Relaxed structures from a DFT study of the reaction N-H* + N-TiCl3* → (N)2TiCl2* + HCl (later ligand exchange; following N-H* + TiCl4 → N-TiCl3* + HCl; the grafted Ti is bonded to one N and two NH of the surface) on TiN(111), with a full layer of NH in the places of the next N

They can include metastable forms and reference structures, such as a clean host or a free molecule. Learned potentials proposed many of the starting structures, and made any amorphous part.

A slab (H12N48O12Ti48), relaxed in r2SCAN+rVV10 with the first 48 atoms held:
120
Lattice="10.3475 0 0 -5.1737 8.9612 0 0 0 25" pbc="T T F"
O 1.725 0 6
O 6.898 0 6
O -0.862 1.494 6
O 4.311 1.494 6
O 1.725 2.987 6
O 6.898 2.987 6
O -0.862 4.481 6
O 4.311 4.481 6
O -3.449 5.974 6
O 1.725 5.974 6
O -0.862 7.468 6
O 4.312 7.468 6
Ti 3.449 0 6.95
Ti 8.623 0 6.95
Ti 0.862 1.494 6.95
Ti 6.036 1.494 6.95
Ti -1.725 2.987 6.95
Ti 3.449 2.987 6.95
Ti 0.862 4.481 6.95
Ti 6.036 4.481 6.95
Ti -1.725 5.974 6.95
Ti 3.449 5.974 6.95
Ti -4.311 7.468 6.95
Ti 0.862 7.468 6.95
N 0 0 8.169
N 5.174 0 8.169
N 2.587 1.494 8.169
N 7.761 1.494 8.169
N 0 2.987 8.169
N 5.174 2.987 8.169
N -2.587 4.481 8.169
N 2.587 4.481 8.169
N 0 5.974 8.169
N 5.174 5.974 8.169
N -2.587 7.468 8.169
N 2.587 7.468 8.169
Ti 1.725 0 9.389
Ti 6.898 0 9.389
Ti -0.862 1.494 9.389
Ti 4.311 1.494 9.389
Ti 1.725 2.987 9.389
Ti 6.898 2.987 9.389
Ti -0.862 4.481 9.389
Ti 4.311 4.481 9.389
Ti -3.449 5.974 9.389
Ti 1.725 5.974 9.389
Ti -0.862 7.468 9.389
Ti 4.312 7.468 9.389
N 3.449 0 10.611
N 8.623 0 10.61
N 0.862 1.494 10.61
N 6.036 1.494 10.611
N -1.725 2.988 10.611
N 3.449 2.987 10.61
N 0.863 4.481 10.612
N 6.036 4.481 10.609
N -1.724 5.974 10.611
N 3.449 5.975 10.611
N -4.311 7.468 10.61
N 0.862 7.468 10.61
Ti 0.001 0 11.833
Ti 5.175 0 11.834
Ti 2.587 1.494 11.834
Ti 7.761 1.494 11.833
Ti 0 2.987 11.834
Ti 5.175 2.989 11.833
Ti -2.588 4.481 11.833
Ti 2.588 4.481 11.835
Ti 0 5.975 11.835
Ti 5.175 5.974 11.834
Ti -2.587 7.468 11.834
Ti 2.587 7.47 11.834
N 1.725 0 13.052
N 6.898 0 13.052
N -0.862 1.493 13.051
N 4.311 1.493 13.051
N 1.724 2.987 13.052
N 6.898 2.987 13.051
N -0.863 4.481 13.051
N 4.312 4.481 13.052
N -3.449 5.974 13.052
N 1.725 5.974 13.051
N -0.862 7.468 13.052
N 4.311 7.467 13.051
Ti 8.624 0.003 14.285
Ti 0.864 1.495 14.284
Ti 6.036 1.492 14.284
Ti -1.724 2.988 14.284
Ti 3.45 2.988 14.284
Ti 0.863 4.481 14.285
Ti 6.035 4.481 14.285
Ti -1.726 5.974 14.284
Ti 3.449 5.976 14.286
Ti -4.311 7.47 14.285
Ti 0.863 7.467 14.284
Ti -1.724 8.96 14.285
N 0 0.001 15.356
N 5.174 -0.001 15.356
N 2.588 1.493 15.356
N 7.761 1.494 15.356
N 0 2.988 15.356
N 5.174 2.987 15.356
N -2.587 4.48 15.356
N 2.587 4.481 15.355
N 0 5.974 15.356
N 5.174 5.975 15.356
N -2.587 7.468 15.356
N 2.587 7.468 15.356
H 0 0.001 16.37
H 5.175 0 16.371
H 2.588 1.493 16.37
H 7.76 1.494 16.371
H -0.002 2.987 16.37
H 5.175 2.984 16.37
H 2.587 4.479 16.37
H 7.76 4.477 16.37
H -0.001 5.974 16.37
H 5.175 5.975 16.37
H -2.585 7.467 16.371
H 2.585 7.47 16.37

A slab (Cl3H11N48O12Ti49), relaxed in r2SCAN+rVV10 with the first 48 atoms held:
123
Lattice="10.3475 0 0 -5.1737 8.9612 0 0 0 25" pbc="T T F"
O 1.725 0 6
O 6.898 0 6
O -0.862 1.494 6
O 4.311 1.494 6
O 1.725 2.987 6
O 6.898 2.987 6
O -0.862 4.481 6
O 4.311 4.481 6
O -3.449 5.974 6
O 1.725 5.974 6
O -0.862 7.468 6
O 4.312 7.468 6
Ti 3.449 0 6.95
Ti 8.623 0 6.95
Ti 0.862 1.494 6.95
Ti 6.036 1.494 6.95
Ti -1.725 2.987 6.95
Ti 3.449 2.987 6.95
Ti 0.862 4.481 6.95
Ti 6.036 4.481 6.95
Ti -1.725 5.974 6.95
Ti 3.449 5.974 6.95
Ti -4.311 7.468 6.95
Ti 0.862 7.468 6.95
N 0 0 8.169
N 5.174 0 8.169
N 2.587 1.494 8.169
N 7.761 1.494 8.169
N 0 2.987 8.169
N 5.174 2.987 8.169
N -2.587 4.481 8.169
N 2.587 4.481 8.169
N 0 5.974 8.169
N 5.174 5.974 8.169
N -2.587 7.468 8.169
N 2.587 7.468 8.169
Ti 1.725 0 9.389
Ti 6.898 0 9.389
Ti -0.862 1.494 9.389
Ti 4.311 1.494 9.389
Ti 1.725 2.987 9.389
Ti 6.898 2.987 9.389
Ti -0.862 4.481 9.389
Ti 4.311 4.481 9.389
Ti -3.449 5.974 9.389
Ti 1.725 5.974 9.389
Ti -0.862 7.468 9.389
Ti 4.312 7.468 9.389
N 3.45 0 10.612
N 8.617 0.004 10.614
N 0.859 1.488 10.608
N 6.035 1.496 10.614
N -1.725 2.986 10.612
N 3.447 2.984 10.609
N 0.863 4.481 10.61
N 6.04 4.481 10.609
N -1.718 5.975 10.608
N 3.448 5.975 10.609
N -4.311 7.467 10.61
N 0.862 7.475 10.614
Ti 5.175 0.009 11.841
Ti 2.578 1.488 11.832
Ti 7.753 1.498 11.841
Ti 0.004 2.983 11.823
Ti 5.169 2.997 11.83
Ti -2.577 4.487 11.832
Ti 2.587 4.486 11.822
Ti 0.009 5.978 11.833
Ti 5.169 5.975 11.82
Ti -2.585 7.463 11.824
Ti 2.59 7.463 11.835
Ti 5.167 8.955 11.832
N 4.312 1.492 13.049
N 1.728 2.981 13.038
N 6.899 2.986 13.049
N 4.305 4.491 13.044
N -3.446 5.968 13.038
N 1.726 5.982 13.049
N 4.304 7.469 13.048
N 6.89 0.015 13.068
N 9.483 1.489 13.056
N -0.845 4.479 13.051
N -0.859 7.468 13.056
N -3.456 8.945 13.052
Ti 8.608 0.001 14.317
Ti 0.856 1.477 14.301
Ti -1.714 2.996 14.299
Ti 3.444 2.958 14.26
Ti 0.873 4.47 14.257
Ti 6.065 4.472 14.261
Ti -1.706 5.972 14.299
Ti 3.442 5.987 14.254
Ti 0.872 7.48 14.318
Ti 6.04 7.455 14.257
Ti -1.735 8.955 14.3
Ti 6.001 1.555 14.354
N 2.567 1.471 15.318
N -2.559 4.486 15.318
N 2.586 7.47 15.344
N 5.16 0.011 15.361
N 7.759 1.511 15.361
N 0.018 2.985 15.351
N 5.137 3.05 15.379
N 2.669 4.454 15.438
N 5.156 5.89 15.438
N 0.025 5.966 15.354
N -2.594 7.45 15.351
N 5.168 8.936 15.354
H 2.652 1.597 16.332
H 7.637 4.475 16.332
H 2.14 4.564 16.308
H 5.323 6.404 16.308
H 5.148 0.05 16.378
H 7.73 1.543 16.377
H 0.01 2.99 16.367
H 0.004 5.961 16.371
H 2.683 7.305 16.354
H -2.594 7.456 16.368
H -5.167 8.951 16.371
Ti 4.443 4.25 16.747
Cl 3.42 6.033 18.046
Cl 3.399 2.674 18.074
Cl 6.332 4.356 18.073

A slab (Cl3H11N48O12Ti49), relaxed in r2SCAN+rVV10 with the first 48 atoms held:
123
Lattice="10.3475 0 0 -5.1737 8.9612 0 0 0 25" pbc="T T F"
O 1.725 0 6
O 6.898 0 6
O -0.862 1.494 6
O 4.311 1.494 6
O 1.725 2.987 6
O 6.898 2.987 6
O -0.862 4.481 6
O 4.311 4.481 6
O -3.449 5.974 6
O 1.725 5.974 6
O -0.862 7.468 6
O 4.312 7.468 6
Ti 3.449 0 6.95
Ti 8.623 0 6.95
Ti 0.862 1.494 6.95
Ti 6.036 1.494 6.95
Ti -1.725 2.987 6.95
Ti 3.449 2.987 6.95
Ti 0.862 4.481 6.95
Ti 6.036 4.481 6.95
Ti -1.725 5.974 6.95
Ti 3.449 5.974 6.95
Ti -4.311 7.468 6.95
Ti 0.862 7.468 6.95
N 0 0 8.169
N 5.174 0 8.169
N 2.587 1.494 8.169
N 7.761 1.494 8.169
N 0 2.987 8.169
N 5.174 2.987 8.169
N -2.587 4.481 8.169
N 2.587 4.481 8.169
N 0 5.974 8.169
N 5.174 5.974 8.169
N -2.587 7.468 8.169
N 2.587 7.468 8.169
Ti 1.725 0 9.389
Ti 6.898 0 9.389
Ti -0.862 1.494 9.389
Ti 4.311 1.494 9.389
Ti 1.725 2.987 9.389
Ti 6.898 2.987 9.389
Ti -0.862 4.481 9.389
Ti 4.311 4.481 9.389
Ti -3.449 5.974 9.389
Ti 1.725 5.974 9.389
Ti -0.862 7.468 9.389
Ti 4.312 7.468 9.389
N 3.453 0 10.609
N 0.861 1.491 10.609
N 6.035 1.495 10.61
N 3.448 2.99 10.609
N 8.621 2.985 10.609
N 0.861 4.479 10.61
N 6.034 4.484 10.608
N -1.721 5.975 10.609
N 3.448 5.977 10.612
N -4.309 7.468 10.609
N 0.866 7.468 10.611
N 3.448 8.958 10.611
Ti 2.588 1.494 11.82
Ti 7.759 1.487 11.835
Ti -0.002 2.982 11.828
Ti 5.173 2.992 11.825
Ti -2.586 4.482 11.819
Ti 2.585 4.488 11.838
Ti 0.006 5.977 11.836
Ti 5.169 5.978 11.836
Ti -2.582 7.469 11.827
Ti 2.588 7.469 11.841
Ti 0.007 8.96 11.836
Ti 5.168 8.957 11.835
N 1.726 0.001 13.043
N 4.31 1.494 13.042
N 1.724 2.985 13.043
N 6.899 2.988 13.042
N -0.864 4.479 13.043
N -3.448 5.973 13.042
N 9.481 1.486 13.054
N 4.308 4.488 13.053
N 1.727 5.979 13.059
N -0.856 7.469 13.053
N 4.306 7.467 13.058
N 1.728 8.957 13.059
Ti 8.63 0.013 14.3
Ti 0.864 1.497 14.288
Ti 6.038 1.49 14.274
Ti -1.723 2.989 14.287
Ti 3.453 2.988 14.285
Ti 0.864 4.484 14.276
Ti 6.034 4.48 14.286
Ti -1.727 5.977 14.285
Ti 3.455 5.966 14.301
Ti 0.852 7.467 14.3
Ti 6.032 7.469 14.274
Ti -1.725 8.958 14.287
N 0.013 0.008 15.341
N 5.162 0.008 15.34
N 2.587 1.495 15.35
N 7.761 1.509 15.341
N 0.003 2.994 15.346
N 5.177 2.982 15.345
N -2.587 4.481 15.349
N 2.587 4.466 15.339
N -0.013 5.967 15.339
N 5.186 5.967 15.339
N -2.594 7.468 15.346
N 2.586 7.467 15.499
H 5.174 0.075 16.354
H 2.591 1.501 16.365
H 7.694 1.526 16.355
H 0.006 3.002 16.362
H 5.187 2.968 16.361
H 2.527 4.442 16.353
H -2.584 4.483 16.365
H -0.003 5.901 16.353
H 5.24 6.012 16.353
H -2.61 7.468 16.362
H -5.112 8.92 16.355
Ti 2.58 7.455 17.3
Cl 6.731 0.272 18.229
Cl 1.553 5.674 18.221
Cl 4.631 7.452 18.229

A slab (Cl3H11N48O12Ti49), relaxed in r2SCAN+rVV10 with the first 48 atoms held:
123
Lattice="10.3475 0 0 -5.1737 8.9612 0 0 0 25" pbc="T T F"
O 1.725 0 6
O 6.898 0 6
O -0.862 1.494 6
O 4.311 1.494 6
O 1.725 2.987 6
O 6.898 2.987 6
O -0.862 4.481 6
O 4.311 4.481 6
O -3.449 5.974 6
O 1.725 5.974 6
O -0.862 7.468 6
O 4.312 7.468 6
Ti 3.449 0 6.95
Ti 8.623 0 6.95
Ti 0.862 1.494 6.95
Ti 6.036 1.494 6.95
Ti -1.725 2.987 6.95
Ti 3.449 2.987 6.95
Ti 0.862 4.481 6.95
Ti 6.036 4.481 6.95
Ti -1.725 5.974 6.95
Ti 3.449 5.974 6.95
Ti -4.311 7.468 6.95
Ti 0.862 7.468 6.95
N 0 0 8.169
N 5.174 0 8.169
N 2.587 1.494 8.169
N 7.761 1.494 8.169
N 0 2.987 8.169
N 5.174 2.987 8.169
N -2.587 4.481 8.169
N 2.587 4.481 8.169
N 0 5.974 8.169
N 5.174 5.974 8.169
N -2.587 7.468 8.169
N 2.587 7.468 8.169
Ti 1.725 0 9.389
Ti 6.898 0 9.389
Ti -0.862 1.494 9.389
Ti 4.311 1.494 9.389
Ti 1.725 2.987 9.389
Ti 6.898 2.987 9.389
Ti -0.862 4.481 9.389
Ti 4.311 4.481 9.389
Ti -3.449 5.974 9.389
Ti 1.725 5.974 9.389
Ti -0.862 7.468 9.389
Ti 4.312 7.468 9.389
N 3.453 0 10.61
N 0.861 1.491 10.61
N 6.035 1.495 10.61
N 3.448 2.99 10.61
N 8.622 2.984 10.61
N 0.861 4.479 10.61
N 6.034 4.484 10.609
N -1.721 5.975 10.609
N 3.448 5.977 10.613
N -4.309 7.468 10.61
N 0.866 7.468 10.612
N 3.448 8.958 10.612
Ti 5.18 0.001 11.837
Ti 2.588 1.494 11.82
Ti 7.757 1.488 11.836
Ti -0.001 2.984 11.827
Ti 5.174 2.991 11.825
Ti -2.586 4.482 11.819
Ti 2.583 4.487 11.839
Ti 0.006 5.975 11.837
Ti 5.171 5.979 11.837
Ti -2.584 7.469 11.827
Ti 2.588 7.468 11.843
Ti 5.17 8.956 11.836
N 1.726 -0.001 13.046
N 4.312 1.495 13.045
N 9.481 1.486 13.049
N 1.722 2.986 13.046
N 6.897 2.988 13.045
N -0.862 4.479 13.045
N 4.308 4.488 13.049
N -3.447 5.975 13.045
N -0.854 7.468 13.05
N 1.726 5.977 13.061
N 4.309 7.468 13.06
N 1.726 8.959 13.061
Ti 8.628 0.01 14.293
Ti 0.865 1.495 14.283
Ti 6.037 1.492 14.294
Ti -1.725 2.988 14.282
Ti 3.45 2.988 14.281
Ti 0.863 4.483 14.295
Ti 6.035 4.482 14.282
Ti -1.725 5.975 14.282
Ti 3.453 5.97 14.294
Ti -4.313 7.469 14.293
Ti 0.856 7.467 14.294
Ti -1.723 8.96 14.283
N 0.016 0.003 15.343
N 5.164 0.013 15.344
N 2.587 1.494 15.345
N 7.755 1.51 15.343
N -0.003 2.982 15.349
N 5.17 2.993 15.349
N -2.587 4.481 15.344
N 2.581 4.466 15.342
N -0.01 5.962 15.343
N 5.19 5.972 15.342
N -2.581 7.468 15.349
N 2.587 7.468 15.479
H 0.007 0.055 16.358
H 2.59 1.494 16.36
H 7.805 1.528 16.358
H -0.01 2.974 16.364
H 5.169 2.998 16.364
H 2.632 4.446 16.357
H 7.759 4.481 16.36
H 5.183 5.92 16.358
H -0.054 5.996 16.358
H -2.576 7.468 16.365
H -0.051 8.94 16.359
Ti 2.587 7.466 17.286
Cl 8.779 0.275 18.238
Cl 3.61 5.697 18.237
Cl 0.544 7.462 18.237

A slab (Cl3H11N48O12Ti49), relaxed in r2SCAN+rVV10 with the first 48 atoms held:
123
Lattice="10.3475 0 0 -5.1737 8.9612 0 0 0 25" pbc="T T F"
O 1.725 0 6
O 6.898 0 6
O -0.862 1.494 6
O 4.312 1.494 6
O 1.725 2.987 6
O 6.898 2.987 6
O -0.862 4.481 6
O 4.312 4.481 6
O -3.449 5.974 6
O 1.725 5.974 6
O -0.862 7.468 6
O 4.312 7.468 6
Ti 3.449 0 6.95
Ti 8.623 0 6.95
Ti 0.862 1.494 6.95
Ti 6.036 1.494 6.95
Ti -1.725 2.987 6.95
Ti 3.449 2.987 6.95
Ti 0.862 4.481 6.95
Ti 6.036 4.481 6.95
Ti -1.725 5.974 6.95
Ti 3.449 5.974 6.95
Ti -4.312 7.468 6.95
Ti 0.862 7.468 6.95
N 0 0 8.17
N 5.174 0 8.17
N 2.587 1.494 8.17
N 7.761 1.494 8.17
N 0 2.987 8.17
N 5.174 2.987 8.17
N -2.587 4.481 8.17
N 2.587 4.481 8.17
N 0 5.974 8.17
N 5.174 5.974 8.17
N -2.587 7.468 8.17
N 2.587 7.468 8.17
Ti 1.725 0 9.389
Ti 6.898 0 9.389
Ti -0.862 1.494 9.389
Ti 4.312 1.494 9.389
Ti 1.725 2.987 9.389
Ti 6.898 2.987 9.389
Ti -0.862 4.481 9.389
Ti 4.312 4.481 9.389
Ti -3.449 5.974 9.389
Ti 1.725 5.974 9.389
Ti -0.862 7.468 9.389
Ti 4.312 7.468 9.389
N 3.451 0 10.613
N 8.617 0.004 10.614
N 0.859 1.489 10.608
N 6.035 1.496 10.615
N -1.725 2.987 10.613
N 3.448 2.984 10.609
N 0.863 4.481 10.611
N 6.04 4.481 10.608
N -1.718 5.975 10.608
N 3.449 5.976 10.609
N -4.311 7.467 10.61
N 0.862 7.474 10.614
Ti 5.176 0.008 11.842
Ti 2.577 1.49 11.832
Ti 7.754 1.497 11.842
Ti 0.004 2.982 11.824
Ti 5.169 2.997 11.831
Ti -2.578 4.487 11.833
Ti 2.589 4.486 11.82
Ti 0.009 5.978 11.834
Ti 5.169 5.975 11.82
Ti -2.585 7.463 11.824
Ti 2.591 7.463 11.832
Ti 5.168 8.956 11.833
N 4.313 1.492 13.048
N 1.728 2.982 13.038
N 6.899 2.985 13.048
N 4.305 4.492 13.044
N -3.446 5.969 13.038
N 1.727 5.982 13.047
N 4.304 7.47 13.047
N 6.89 0.015 13.067
N 9.484 1.49 13.056
N -0.845 4.479 13.051
N -0.859 7.468 13.056
N -3.456 8.945 13.051
Ti 8.607 0.002 14.316
Ti 0.855 1.476 14.3
Ti -1.714 2.996 14.298
Ti 3.443 2.958 14.26
Ti 0.874 4.47 14.256
Ti 6.065 4.473 14.259
Ti -1.704 5.972 14.3
Ti 3.443 5.987 14.252
Ti 0.873 7.481 14.316
Ti 6.04 7.454 14.256
Ti -1.735 8.956 14.3
Ti 6 1.557 14.354
N 2.567 1.472 15.317
N -2.558 4.487 15.317
N 2.586 7.47 15.343
N 5.161 0.011 15.361
N 7.758 1.511 15.36
N 0.018 2.985 15.35
N 5.137 3.051 15.379
N 2.669 4.455 15.438
N 5.156 5.891 15.438
N 0.026 5.966 15.353
N -2.593 7.451 15.351
N 5.168 8.936 15.353
H 2.652 1.597 16.332
H 7.636 4.475 16.331
H 2.14 4.566 16.308
H 5.325 6.404 16.308
H 5.15 0.052 16.377
H 7.729 1.542 16.377
H 0.011 2.989 16.367
H 0.009 5.962 16.37
H 2.683 7.303 16.353
H -2.593 7.456 16.367
H 5.178 8.948 16.37
Ti 4.443 4.252 16.745
Cl 3.415 6.034 18.044
Cl 3.407 2.671 18.073
Cl 6.333 4.357 18.072

A slab (Cl2H10N48O12Ti49), relaxed in r2SCAN+rVV10 with the first 48 atoms held:
121
Lattice="10.3475 0 0 -5.1737 8.9612 0 0 0 25" pbc="T T F"
O 1.725 0 6
O 6.898 0 6
O -0.862 1.494 6
O 4.312 1.494 6
O 1.725 2.987 6
O 6.898 2.987 6
O -0.862 4.481 6
O 4.312 4.481 6
O -3.449 5.974 6
O 1.725 5.974 6
O -0.862 7.468 6
O 4.312 7.468 6
Ti 3.449 0 6.95
Ti 8.623 0 6.95
Ti 0.862 1.494 6.95
Ti 6.036 1.494 6.95
Ti -1.725 2.987 6.95
Ti 3.449 2.987 6.95
Ti 0.862 4.481 6.95
Ti 6.036 4.481 6.95
Ti -1.725 5.974 6.95
Ti 3.449 5.974 6.95
Ti -4.312 7.468 6.95
Ti 0.862 7.468 6.95
N 0 0 8.17
N 5.174 0 8.17
N 2.587 1.494 8.17
N 7.761 1.494 8.17
N 0 2.987 8.17
N 5.174 2.987 8.17
N -2.587 4.481 8.17
N 2.587 4.481 8.17
N 0 5.974 8.17
N 5.174 5.974 8.17
N -2.587 7.468 8.17
N 2.587 7.468 8.17
Ti 1.725 0 9.389
Ti 6.898 0 9.389
Ti -0.862 1.494 9.389
Ti 4.312 1.494 9.389
Ti 1.725 2.987 9.389
Ti 6.898 2.987 9.389
Ti -0.862 4.481 9.389
Ti 4.312 4.481 9.389
Ti -3.449 5.974 9.389
Ti 1.725 5.974 9.389
Ti -0.862 7.468 9.389
Ti 4.312 7.468 9.389
N 8.618 0.005 10.614
N 0.858 1.493 10.611
N 6.036 1.493 10.613
N -1.723 2.987 10.619
N 3.448 2.984 10.607
N 0.861 4.48 10.611
N 6.042 4.481 10.605
N -1.716 5.973 10.614
N 3.449 5.977 10.604
N -4.309 7.47 10.609
N 0.861 7.471 10.618
N -1.72 8.96 10.611
Ti 5.176 0.007 11.849
Ti 10.338 0.001 11.834
Ti 2.584 1.491 11.827
Ti 7.755 1.495 11.849
Ti 0.005 2.991 11.845
Ti 5.183 2.993 11.817
Ti 2.584 4.49 11.809
Ti 7.752 4.489 11.831
Ti 5.178 5.975 11.808
Ti -2.58 7.464 11.828
Ti 2.598 7.459 11.83
Ti 0.01 5.969 11.852
N 4.32 1.489 13.041
N 1.717 2.989 13.038
N 4.318 4.494 13.01
N 6.902 5.964 13.043
N 4.303 7.468 13.038
N -3.457 8.946 13.049
N 6.891 0.013 13.067
N 9.485 1.492 13.064
N 6.901 2.988 13.059
N -0.848 4.48 13.064
N 1.719 5.978 13.051
N -0.86 7.467 13.064
Ti 3.431 2.95 14.199
Ti 3.422 5.993 14.23
Ti 6.028 7.445 14.244
Ti 8.601 0.017 14.315
Ti 0.856 1.467 14.306
Ti -1.701 2.998 14.302
Ti 0.941 4.472 14.34
Ti 6.061 4.466 14.276
Ti -1.691 5.972 14.308
Ti 0.867 7.495 14.312
Ti -1.741 8.947 14.302
Ti 5.979 1.576 14.365
N 2.571 1.469 15.314
N -2.602 7.451 15.348
N 5.157 0.018 15.365
N 7.753 1.511 15.363
N 0.017 2.978 15.363
N 5.103 3.069 15.381
N -2.574 4.488 15.357
N 2.659 4.454 15.404
N 5.126 5.882 15.411
N 0.018 5.977 15.363
N 2.591 7.474 15.353
N 5.166 8.93 15.352
H 2.683 1.611 16.322
H 5.283 6.39 16.288
H 5.132 0.069 16.38
H 7.73 1.522 16.379
H 0.084 2.981 16.377
H 7.728 4.491 16.371
H 0.076 5.964 16.377
H 2.687 7.357 16.361
H -2.626 7.483 16.364
H 5.185 8.918 16.369
Ti 4.13 4.312 16.546
Cl 3.568 2.715 18.121
Cl 4.227 5.99 18.229

A slab (Cl2H10N48O12Ti49), relaxed in r2SCAN+rVV10 with the first 48 atoms held:
121
Lattice="10.3475 0 0 -5.1737 8.9612 0 0 0 25" pbc="T T F"
O 1.725 0 6
O 6.898 0 6
O -0.862 1.494 6
O 4.312 1.494 6
O 1.725 2.987 6
O 6.898 2.987 6
O -0.862 4.481 6
O 4.312 4.481 6
O -3.449 5.974 6
O 1.725 5.974 6
O -0.862 7.468 6
O 4.312 7.468 6
Ti 3.449 0 6.95
Ti 8.623 0 6.95
Ti 0.862 1.494 6.95
Ti 6.036 1.494 6.95
Ti -1.725 2.987 6.95
Ti 3.449 2.987 6.95
Ti 0.862 4.481 6.95
Ti 6.036 4.481 6.95
Ti -1.725 5.974 6.95
Ti 3.449 5.974 6.95
Ti -4.312 7.468 6.95
Ti 0.862 7.468 6.95
N 0 0 8.17
N 5.174 0 8.17
N 2.587 1.494 8.17
N 7.761 1.494 8.17
N 0 2.987 8.17
N 5.174 2.987 8.17
N -2.587 4.481 8.17
N 2.587 4.481 8.17
N 0 5.974 8.17
N 5.174 5.974 8.17
N -2.587 7.468 8.17
N 2.587 7.468 8.17
Ti 1.725 0 9.389
Ti 6.898 0 9.389
Ti -0.862 1.494 9.389
Ti 4.312 1.494 9.389
Ti 1.725 2.987 9.389
Ti 6.898 2.987 9.389
Ti -0.862 4.481 9.389
Ti 4.312 4.481 9.389
Ti -3.449 5.974 9.389
Ti 1.725 5.974 9.389
Ti -0.862 7.468 9.389
Ti 4.312 7.468 9.389
N 8.621 0.003 10.618
N 0.859 1.487 10.614
N 6.037 1.494 10.613
N 3.447 2.983 10.604
N 8.623 2.984 10.611
N 0.86 4.481 10.61
N 6.04 4.48 10.606
N -1.72 5.978 10.611
N 3.448 5.977 10.605
N -4.31 7.469 10.611
N 0.861 7.474 10.613
N -1.724 8.96 10.62
Ti 5.178 0.007 11.849
Ti 2.585 1.507 11.829
Ti 7.756 1.496 11.85
Ti 0.001 2.979 11.83
Ti 5.165 2.984 11.816
Ti -2.583 4.483 11.828
Ti 2.585 4.478 11.808
Ti 0.004 5.984 11.836
Ti 5.169 5.981 11.808
Ti -2.591 7.466 11.844
Ti 2.59 7.455 11.829
Ti 5.175 8.951 11.85
N 1.732 2.978 13.043
N 6.898 2.978 13.04
N -0.846 4.48 13.05
N 4.297 4.482 13.01
N -3.447 5.983 13.038
N 1.729 5.982 13.038
N 6.891 0.014 13.068
N 4.309 1.492 13.059
N 9.485 1.49 13.064
N -0.86 7.468 13.065
N 4.311 7.475 13.051
N -3.455 8.948 13.063
Ti 0.888 4.476 14.244
Ti 6.078 4.479 14.199
Ti 3.448 6.008 14.23
Ti 8.599 0.012 14.312
Ti 0.849 1.464 14.307
Ti -1.702 2.997 14.302
Ti 3.45 2.958 14.276
Ti -1.697 5.967 14.307
Ti 6.005 7.395 14.341
Ti 0.861 7.496 14.315
Ti -1.744 8.946 14.303
Ti 5.994 1.585 14.366
N 0.023 2.993 15.348
N -2.557 4.483 15.315
N 5.164 0.016 15.363
N 2.574 1.487 15.356
N 7.754 1.518 15.365
N 5.138 3.09 15.381
N 2.691 4.476 15.411
N 5.162 5.9 15.403
N 0.032 5.966 15.352
N -2.587 7.449 15.363
N 2.58 7.468 15.353
N 5.163 8.947 15.363
H 7.609 4.457 16.322
H 2.175 4.595 16.289
H 5.166 0.039 16.379
H 2.595 1.527 16.371
H 7.725 1.564 16.38
H 0.01 3.027 16.364
H 0.034 5.941 16.368
H 2.633 7.327 16.361
H -2.622 7.395 16.377
H 5.147 8.89 16.377
Ti 4.549 4.554 16.545
Cl 6.211 4.247 18.123
Cl 3.047 5.315 18.227
